Relaxed surfaces of Fe8Si (I4/mmm)

Miller indices refer to the conventional cell with roughly a = 7.3 Å, c = 3.9 Å. A slab's termination, or an adsorbate's site, needn't be the most stable one. Unless it was free, the lattice is the bulk crystal's, which may come from another functional.

A (110) slab (16 Fe and 2 Si atoms, net moment 43.7 μB), relaxed in r2SCAN with the first 6 atoms held:
18
Lattice="3.9293 0 0 1.9647 5.1834 0 0 0 22.8116" pbc="T T F"
Fe 3.929 1.705 10.548
Fe 1.965 3.478 10.548
Fe 1.965 0 10.558
Si 0 0 12.253
Fe 1.965 1.695 12.253
Fe 3.929 3.488 12.253
Si 1.965 0 7.076
Fe 3.929 1.548 7.092
Fe 1.965 3.635 7.092
Fe 0 0 8.797
Fe 1.965 1.736 8.759
Fe 3.929 3.447 8.759
Fe 1.965 0 13.972
Fe 3.929 1.701 13.953
Fe 1.965 3.483 13.953
Fe 0 0 15.709
Fe 1.965 1.754 15.669
Fe 3.929 3.43 15.669

A (301) slab (40 Fe and 5 Si atoms, net moment 107.2 μB), relaxed in r2SCAN:
45
Lattice="7.3304 0 0 3.6652 6.9406 0 0 0 22.4949" pbc="T T F"
Si 3.665 0.366 6.979
Fe 6.103 4.954 6.97
Fe 8.558 4.954 6.97
Fe 7.33 2.544 7.121
Fe 2.43 2.591 7.103
Fe 4.9 2.591 7.103
Fe 1.238 0.236 7.188
Fe 6.092 0.236 7.188
Fe 3.665 4.861 7.315
Fe 7.33 5.965 9.036
Fe 2.469 1.308 9.143
Fe 4.861 1.308 9.143
Fe 6.075 3.638 9.089
Fe 8.586 3.638 9.089
Fe 7.33 1.249 9.188
Si 3.665 3.547 9.304
Fe 4.884 5.865 9.262
Fe 9.777 5.865 9.262
Si 0 0 11.247
Fe 2.419 0 11.247
Fe 4.912 0 11.247
Fe 6.132 2.342 11.183
Fe 8.529 2.342 11.183
Fe 7.33 4.678 11.17
Fe 3.665 2.263 11.325
Fe 2.467 4.598 11.312
Fe 4.863 4.598 11.312
Fe 1.219 1.076 13.233
Fe 6.112 1.076 13.233
Si 7.33 3.394 13.191
Fe 3.665 5.692 13.306
Fe 2.41 3.302 13.406
Fe 4.921 3.302 13.406
Fe 6.134 5.632 13.352
Fe 8.527 5.632 13.352
Fe 3.665 0.976 13.459
Fe 7.33 2.08 15.18
Fe 4.903 6.705 15.307
Fe 9.757 6.705 15.307
Fe 6.095 4.349 15.392
Fe 8.565 4.349 15.392
Fe 3.665 4.397 15.374
Fe 2.438 1.987 15.525
Fe 4.893 1.987 15.525
Si 7.33 6.574 15.516

A (100) slab (24 Fe and 3 Si atoms, net moment 64.8 μB), relaxed in r2SCAN with the first 9 atoms held:
27
Lattice="3.9293 0 0 0 7.3304 0 0 0 23.937" pbc="T T F"
Fe 1.965 1.199 10.735
Fe 1.965 6.132 10.735
Fe 1.965 3.665 10.791
Fe 0 0 11.948
Fe 0 2.467 12.003
Fe 0 4.864 12.003
Fe 1.965 1.254 13.202
Si 1.965 3.665 13.202
Fe 1.965 6.076 13.202
Fe 0 2.455 7.141
Fe 0 4.875 7.141
Fe 0 0 7.174
Fe 1.965 3.665 8.248
Fe 1.965 1.216 8.301
Fe 1.965 6.114 8.301
Fe 0 2.426 9.548
Fe 0 4.904 9.548
Si 0 0 9.567
Fe 0 0 14.417
Fe 0 2.463 14.396
Fe 0 4.868 14.396
Fe 1.965 3.665 15.658
Fe 1.965 1.204 15.771
Fe 1.965 6.127 15.771
Si 0 0 16.777
Fe 0 2.406 16.773
Fe 0 4.925 16.773

A (211) slab (40 Fe and 5 Si atoms, net moment 108.1 μB), relaxed in r2SCAN:
45
Lattice="5.5432 0 0 -2.089 7.5659 0 0 0 25.9314" pbc="T T F"
Fe 2.45 1.545 7.289
Fe 1.612 4.078 7.275
Fe 0.986 6.585 7.26
Fe -1.454 7.44 7.728
Fe -0.132 2.434 7.769
Si -0.764 4.956 7.826
Fe 4.057 0.734 8.832
Fe 3.336 3.31 8.807
Fe 2.661 5.823 8.809
Fe 1.538 1.657 9.528
Fe 0.12 6.736 9.496
Fe 0.885 4.198 9.575
Si 0.03 0.003 10.488
Fe -0.673 2.502 10.479
Fe -1.345 5.074 10.469
Fe 1.822 5.979 11.236
Fe 3.24 0.92 11.262
Fe 2.557 3.414 11.301
Fe 0.898 1.782 12.113
Fe -0.485 6.842 12.117
Fe 0.22 4.273 12.162
Fe 4.842 0.179 12.934
Si 4.151 2.676 12.966
Fe 3.459 5.174 12.997
Fe 2.538 1.08 13.769
Fe 1.86 3.571 13.819
Fe 1.154 6.077 13.814
Fe 0.201 1.939 14.631
Fe -0.482 4.433 14.669
Fe -1.153 6.94 14.696
Si 2.728 5.35 15.443
Fe 4.103 0.279 15.463
Fe 3.431 2.851 15.453
Fe 1.873 1.155 16.356
Fe 1.22 3.696 16.403
Fe 0.549 6.183 16.435
Fe 4.965 2.043 17.124
Fe 4.244 4.619 17.1
Fe 3.552 7.096 17.122
Si 3.521 0.397 18.106
Fe 2.89 2.919 18.162
Fe 2.123 5.479 18.204
Fe 0.308 3.808 18.643
Fe 1.146 1.275 18.657
Fe -0.317 6.333 18.671

A (310) slab (40 Fe and 5 Si atoms, net moment 107.7 μB), relaxed in r2SCAN with the first 15 atoms held:
45
Lattice="3.9293 0 0 1.9647 11.5903 0 0 0 25.0161" pbc="T T F"
Fe 3.929 10.074 10.948
Fe 3.929 2.287 10.952
Fe 1.965 6.196 10.992
Fe 1.965 0.758 11.706
Fe 3.929 4.667 11.746
Fe 1.965 8.47 11.75
Fe 1.965 3.081 12.539
Si 3.929 6.954 12.508
Fe 1.965 10.828 12.477
Fe 3.929 1.56 13.31
Fe 1.965 5.438 13.266
Fe 3.929 9.242 13.271
Fe 1.965 7.712 14.024
Fe 1.965 0.031 14.064
Fe 3.929 3.834 14.068
Fe 1.965 2.206 7.247
Fe 3.929 5.96 7.16
Fe 1.965 9.865 7.249
Si 1.965 4.596 7.815
Fe 3.929 0.77 7.926
Fe 3.929 8.381 8.024
Fe 3.929 3.181 8.45
Fe 1.965 6.914 8.544
Fe 3.929 10.875 8.525
Fe 3.929 5.402 9.385
Fe 1.965 1.529 9.464
Fe 1.965 9.289 9.491
Fe 1.965 3.868 10.142
Si 1.965 11.589 10.21
Fe 3.929 7.683 10.277
Fe 3.929 6.226 14.739
Si 1.965 2.32 14.806
Fe 1.965 10.04 14.875
Fe 1.965 4.62 15.525
Fe 3.929 0.789 15.552
Fe 3.929 8.506 15.631
Fe 3.929 3.034 16.491
Fe 1.965 6.995 16.472
Fe 3.929 10.727 16.567
Fe 3.929 5.527 16.992
Fe 1.965 1.548 17.09
Si 1.965 9.313 17.201
Fe 3.929 0.112 17.769
Fe 1.965 4.043 17.768
Fe 3.929 7.949 17.856

A (411) slab (56 Fe and 7 Si atoms, net moment 151.6 μB), relaxed in r2SCAN with the first 21 atoms held:
63
Lattice="7.8489 0 0 0.4724 8.3037 0 0 0 24.9825" pbc="T T F"
Fe 1.948 6.232 10.839
Fe 4.549 6.212 10.836
Fe 7.195 6.239 10.858
Fe 0.822 4.119 11.433
Fe 3.423 4.099 11.43
Fe 6.024 4.092 11.412
Si 4.898 2.027 11.945
Fe 7.493 2.008 11.929
Fe 2.304 2.046 11.96
Fe 1.598 8.24 12.456
Fe 4.245 8.266 12.477
Fe 6.846 8.259 12.459
Fe 3.074 6.119 13.032
Fe 0.472 6.126 13.05
Fe 5.72 6.146 13.053
Fe 4.542 4.035 13.549
Si 1.948 4.054 13.564
Fe 7.202 4.074 13.58
Fe 0.822 1.99 14.097
Fe 3.423 1.983 14.079
Fe 6.024 1.963 14.076
Si 6.508 4.556 7.041
Fe 4.033 4.654 7.062
Fe 1.129 4.861 7.211
Fe 5.402 2.503 7.595
Fe 0.17 2.63 7.564
Fe 2.808 2.619 7.65
Fe 1.62 0.426 8.113
Fe 6.85 0.421 8.103
Fe 4.206 0.34 8.211
Fe 6.036 6.497 8.436
Si 3.387 6.521 8.564
Fe 0.844 6.662 8.73
Fe 2.348 4.404 9.204
Fe 4.95 4.386 9.182
Fe 7.542 4.417 9.233
Fe 1.174 2.198 9.771
Fe 3.814 2.172 9.808
Fe 6.406 2.167 9.777
Fe 2.606 0.013 10.288
Fe 5.307 0.021 10.322
Si 0.02 0.094 10.341
Fe 2.761 8.15 14.719
Fe 5.383 8.114 14.724
Fe 7.976 8.129 14.718
Fe 1.539 6.018 15.161
Fe 4.211 6.033 15.194
Si 6.806 6.01 15.173
Fe 0.426 3.877 15.728
Fe 3.011 3.864 15.689
Fe 5.658 3.879 15.72
Fe 1.994 1.689 16.402
Fe 4.57 1.684 16.354
Fe 7.228 1.698 16.381
Si 3.907 7.875 16.927
Fe 6.473 7.869 16.89
Fe 1.289 7.878 17.005
Fe 2.633 5.728 17.278
Fe 5.234 5.707 17.347
Fe 7.859 5.7 17.321
Fe 3.943 3.585 17.797
Fe 1.318 3.589 17.899
Fe 6.572 3.58 17.875

A (332) slab (64 Fe and 8 Si atoms, net moment 174.2 μB), relaxed in r2SCAN:
72
Lattice="7.8489 0 0 0 10.3667 0 0 0 23.2712" pbc="T T F"
Fe 0.198 0 6.985
Fe 5.298 0 7.03
Si 2.777 0 7.131
Fe 0.297 3.357 7.216
Fe 2.887 3.413 7.203
Fe 5.54 3.415 7.232
Fe 0.297 7.009 7.216
Fe 2.887 6.954 7.203
Fe 5.54 6.952 7.232
Fe 1.406 1.55 8.333
Fe 4.039 1.63 8.343
Fe 6.667 1.561 8.325
Fe 4.039 8.737 8.343
Fe 1.406 8.817 8.333
Fe 6.667 8.806 8.325
Si 1.497 5.183 8.352
Fe 4.084 5.183 8.362
Fe 6.793 5.183 8.392
Fe 2.598 0 9.748
Fe 5.242 0 9.724
Si 7.835 0 9.744
Fe 2.574 3.363 9.651
Fe 5.254 3.394 9.709
Fe 7.836 3.376 9.656
Fe 2.574 7.004 9.651
Fe 5.254 6.973 9.709
Fe 7.836 6.991 9.656
Fe 1.053 5.183 10.845
Fe 3.717 5.183 10.905
Si 6.34 5.183 10.914
Fe 6.392 1.645 11.034
Fe 1.155 1.655 11.034
Fe 1.155 8.712 11.034
Fe 6.392 8.721 11.034
Fe 3.806 1.68 11.056
Fe 3.806 8.687 11.056
Fe 2.268 3.529 12.237
Fe 4.88 3.538 12.237
Fe 7.466 3.504 12.216
Fe 2.268 6.838 12.237
Fe 4.88 6.829 12.237
Fe 7.466 6.863 12.216
Fe 2.37 0 12.426
Si 4.931 0 12.358
Fe 7.555 0 12.366
Fe 0.825 5.183 13.523
Si 3.437 5.183 13.527
Fe 6.03 5.183 13.547
Fe 0.849 1.82 13.621
Fe 3.436 1.808 13.615
Fe 6.018 1.79 13.563
Fe 0.849 8.546 13.621
Fe 3.436 8.559 13.615
Fe 6.018 8.577 13.563
Si 1.926 0 14.919
Fe 4.479 0 14.879
Fe 7.188 0 14.909
Fe 2.017 3.633 14.938
Fe 4.605 3.622 14.946
Fe 7.233 3.554 14.928
Fe 2.017 6.733 14.938
Fe 4.605 6.744 14.946
Fe 7.233 6.813 14.928
Fe 5.732 1.768 16.039
Fe 5.732 8.598 16.039
Fe 0.536 1.77 16.068
Fe 3.126 1.826 16.055
Si 0.646 5.183 16.14
Fe 3.126 8.541 16.055
Fe 0.536 8.596 16.068
Fe 5.974 5.183 16.241
Fe 3.225 5.183 16.286

A (001) slab (48 Fe and 6 Si atoms, net moment 128.2 μB), relaxed in r2SCAN with the first 18 atoms held:
54
Lattice="7.3304 0 0 0 7.3304 0 0 0 23.9633" pbc="T T F"
Si 0 0 10.999
Fe 2.411 0 10.999
Fe 4.919 0 10.999
Fe 0 2.411 10.999
Fe 2.467 2.467 10.999
Fe 4.864 2.467 10.999
Fe 0 4.919 10.999
Fe 2.467 4.864 10.999
Fe 4.864 4.864 10.999
Fe 1.199 1.199 12.964
Fe 6.132 1.199 12.964
Fe 3.665 1.254 12.964
Fe 1.254 3.665 12.964
Si 3.665 3.665 12.964
Fe 6.076 3.665 12.964
Fe 1.199 6.132 12.964
Fe 3.665 6.076 12.964
Fe 6.132 6.132 12.964
Si 0 0 7.138
Fe 2.426 0 7.062
Fe 4.904 0 7.062
Fe 0 2.426 7.062
Fe 2.452 2.452 7.113
Fe 4.878 2.452 7.113
Fe 0 4.904 7.062
Fe 2.452 4.878 7.113
Fe 4.878 4.878 7.113
Fe 1.203 1.203 9.034
Fe 3.665 1.244 9.024
Fe 6.128 1.203 9.034
Fe 1.244 3.665 9.024
Fe 6.086 3.665 9.024
Fe 1.203 6.128 9.034
Fe 3.665 6.086 9.024
Fe 6.128 6.128 9.034
Si 3.665 3.665 9.053
Si 0 0 14.91
Fe 2.421 0 14.939
Fe 4.909 0 14.939
Fe 0 2.421 14.939
Fe 2.462 2.462 14.929
Fe 4.868 2.462 14.929
Fe 0 4.909 14.939
Fe 2.462 4.868 14.929
Fe 4.868 4.868 14.929
Fe 1.213 1.213 16.85
Fe 6.117 1.213 16.85
Si 3.665 3.665 16.825
Fe 1.213 6.117 16.85
Fe 6.117 6.117 16.85
Fe 3.665 1.239 16.901
Fe 1.239 3.665 16.901
Fe 6.091 3.665 16.901
Fe 3.665 6.091 16.901

A (101) slab (24 Fe and 3 Si atoms, net moment 64.5 μB), relaxed in r2SCAN with the first 9 atoms held:
27
Lattice="5.5432 0 0 0.6963 5.4993 0 0 0 23.3904" pbc="T T F"
Fe 1.594 1.405 10.533
Fe 5.543 3.288 10.559
Fe 3.958 5.086 10.559
Fe 4.847 0.984 11.692
Fe 3.253 2.867 11.718
Fe 1.585 4.685 11.692
Fe 2.556 0.581 12.857
Fe 0.898 2.463 12.857
Si 4.847 4.272 12.857
Fe 4.539 0.749 7.065
Fe 1.313 4.409 7.065
Fe 3.031 2.671 7.336
Fe 2.246 0.358 8.174
Fe 0.637 2.183 8.174
Fe 4.699 4.141 8.299
Si 0.022 0.019 9.401
Fe 3.948 1.789 9.383
Fe 2.27 3.692 9.383
Fe 0.22 0.193 14.02
Fe 4.139 2.053 13.999
Fe 2.557 3.848 13.999
Fe 5.756 3.443 15.137
Fe 4.139 5.278 15.137
Fe 1.904 1.678 15.326
Fe 5.055 1.25 16.189
Si 3.596 3.17 16.216
Fe 1.875 4.858 16.189

A (210) slab (56 Fe and 7 Si atoms, net moment 151.9 μB), relaxed in r2SCAN with the first 21 atoms held:
63
Lattice="3.9293 0 0 0 16.3912 0 0 0 25.1274" pbc="T T F"
Fe 1.965 3.839 10.897
Fe 1.965 9.317 10.94
Fe 1.965 14.783 10.915
Fe 0 2.157 11.458
Fe 0 7.635 11.501
Fe 0 13.082 11.482
Fe 1.965 0.536 11.987
Fe 1.965 6.02 12.049
Si 1.965 11.474 12.018
Fe 0 15.313 12.536
Fe 0 4.4 12.579
Fe 0 9.866 12.554
Fe 1.965 2.717 13.14
Fe 1.965 8.165 13.121
Fe 1.965 13.63 13.097
Fe 0 12.01 13.626
Fe 0 1.103 13.689
Si 0 6.556 13.658
Fe 1.965 4.948 14.194
Fe 1.965 10.396 14.175
Fe 1.965 15.874 14.218
Fe 0 4.282 7.215
Si 0 9.393 7.174
Fe 0 15.163 7.24
Fe 1.965 8.024 7.456
Fe 1.965 2.708 7.77
Fe 1.965 13.446 7.804
Fe 0 6.702 8.066
Fe 0 11.758 8.11
Fe 0 1.146 8.206
Si 1.965 5.074 8.482
Fe 1.965 10.241 8.525
Fe 1.965 15.911 8.62
Fe 0 3.331 9.313
Fe 0 14.128 9.318
Fe 0 8.695 9.389
Fe 1.965 7.092 9.808
Fe 1.965 1.607 9.87
Fe 1.965 12.436 9.862
Fe 0 5.523 10.261
Si 0 16.369 10.347
Fe 0 10.932 10.383
Fe 0 8.72 14.738
Fe 0 3.251 14.837
Fe 0 14.135 14.845
Si 1.965 1.642 15.277
Fe 1.965 7.165 15.264
Fe 1.965 12.483 15.378
Fe 0 0.008 15.801
Fe 0 5.56 15.78
Fe 0 10.921 15.832
Fe 1.965 3.748 16.459
Fe 1.965 14.576 16.549
Fe 1.965 9.335 16.552
Fe 0 2.101 16.975
Fe 0 7.78 17.002
Si 0 13.018 17.034
Fe 1.965 0.481 17.401
Fe 1.965 6.191 17.402
Fe 1.965 11.723 17.629
Fe 0 4.507 17.81
Fe 0 15.332 17.867
Fe 0 10.195 18.013

A (321) slab (48 Fe and 6 Si atoms, net moment 130.2 μB), relaxed in r2SCAN:
54
Lattice="5.5432 0 0 2.0616 10.5471 0 0 0 24.4041" pbc="T T F"
Fe 2.834 9.966 7.033
Fe 3.194 2.881 7.223
Fe 5.671 6.827 7.236
Fe 3.888 0.4 7.7
Si 3.335 7.492 7.661
Fe 0.887 4.011 7.78
Fe 1.567 1.429 8.237
Fe 4.1 5.11 8.175
Fe 6.826 8.645 8.313
Fe 4.878 2.499 8.843
Fe 4.336 9.471 8.774
Fe 1.828 6.066 8.856
Si 0.032 0.074 9.474
Fe 2.586 3.575 9.499
Fe 5.044 7.098 9.504
Fe 3.27 1.114 10.034
Fe 5.724 4.604 10.108
Fe 2.786 8.151 10.112
Fe 0.885 2.156 10.65
Fe 3.446 5.659 10.736
Fe 6.001 9.209 10.658
Si 4.151 3.206 11.287
Fe 3.676 10.26 11.262
Fe 6.711 6.724 11.353
Fe 4.845 0.761 11.841
Fe 1.867 4.282 11.895
Fe 4.361 7.764 11.972
Fe 2.547 1.835 12.433
Fe 5.042 5.318 12.51
Fe 2.064 8.839 12.563
Fe 5.74 2.876 13.051
Si 2.757 6.394 13.118
Fe 5.295 9.887 13.142
Fe 0.907 0.39 13.746
Fe 3.462 3.941 13.668
Fe 6.023 7.444 13.754
Fe 4.122 1.449 14.292
Fe 1.185 4.996 14.296
Fe 3.638 8.485 14.37
Fe 1.864 2.502 14.9
Fe 4.322 6.025 14.905
Si 6.876 9.526 14.93
Fe 5.081 3.534 15.548
Fe 2.573 0.129 15.63
Fe 2.031 7.101 15.561
Fe 5.626 0.955 16.091
Fe 2.809 4.49 16.229
Fe 5.342 8.171 16.167
Fe 6.021 5.588 16.625
Si 3.574 2.108 16.743
Fe 3.02 9.199 16.705
Fe 1.238 2.773 17.169
Fe 3.715 6.718 17.181
Fe 6.136 10.181 17.371

A (111) slab (56 Fe and 7 Si atoms, net moment 151.3 μB), relaxed in r2SCAN with the first 21 atoms held:
63
Lattice="8.3171 0 0 -1.8564 8.1073 0 0 0 24.6171" pbc="T T F"
Fe 0.128 2.065 10.743
Si 2.302 4.793 10.743
Fe 4.476 7.521 10.743
Fe 4.336 0.993 11.279
Fe 6.461 3.659 11.279
Fe 0.318 6.375 11.285
Fe 2.302 2.613 11.773
Fe 4.427 5.28 11.773
Fe -1.728 8.005 11.767
Si 6.461 1.479 12.309
Fe 0.318 4.207 12.309
Fe 2.43 6.859 12.309
Fe 2.302 0.345 12.844
Fe 6.638 5.786 12.844
Fe 4.476 3.061 12.85
Fe 0.269 1.966 13.339
Fe 2.43 4.691 13.333
Fe 4.604 7.407 13.339
Fe 4.476 0.893 13.874
Fe 6.589 3.545 13.874
Si 0.446 6.273 13.874
Fe 5.927 1.905 7.121
Fe -0.195 4.328 7.291
Fe 2.198 7.332 7.291
Fe 1.887 0.64 7.632
Fe 6.258 6.125 7.632
Si 3.996 3.443 7.702
Fe 2.093 4.96 8.042
Fe -0.152 2.069 8.184
Fe 4.409 7.794 8.184
Fe 4.15 1.234 8.616
Fe 6.184 3.787 8.616
Fe 0.123 6.53 8.588
Fe 2.064 2.768 9.056
Fe 4.223 5.478 9.056
Si -1.816 8.075 9.25
Fe 0.16 4.306 9.713
Fe 2.299 6.991 9.713
Fe 6.302 1.606 9.755
Fe 2.165 0.531 10.2
Fe 4.222 3.264 10.208
Fe 6.427 5.878 10.2
Fe 2.439 2.428 14.418
Fe 4.638 5.188 14.418
Fe -1.474 7.802 14.409
Fe 6.619 1.353 14.862
Fe 0.449 4.075 14.905
Fe 2.588 6.76 14.905
Si 4.564 2.991 15.367
Fe 2.541 0.19 15.562
Fe 6.842 5.588 15.562
Fe 0.455 1.725 16.001
Fe 2.625 4.536 16.029
Fe 4.881 7.279 16.001
Fe 4.757 0.889 16.433
Fe 6.656 3.272 16.433
Fe 0.655 6.106 16.575
Si -1.248 7.623 16.915
Fe 2.717 2.319 16.985
Fe 4.807 4.941 16.985
Fe 0.55 3.734 17.326
Fe 2.943 6.738 17.326
Fe 6.995 1.054 17.497
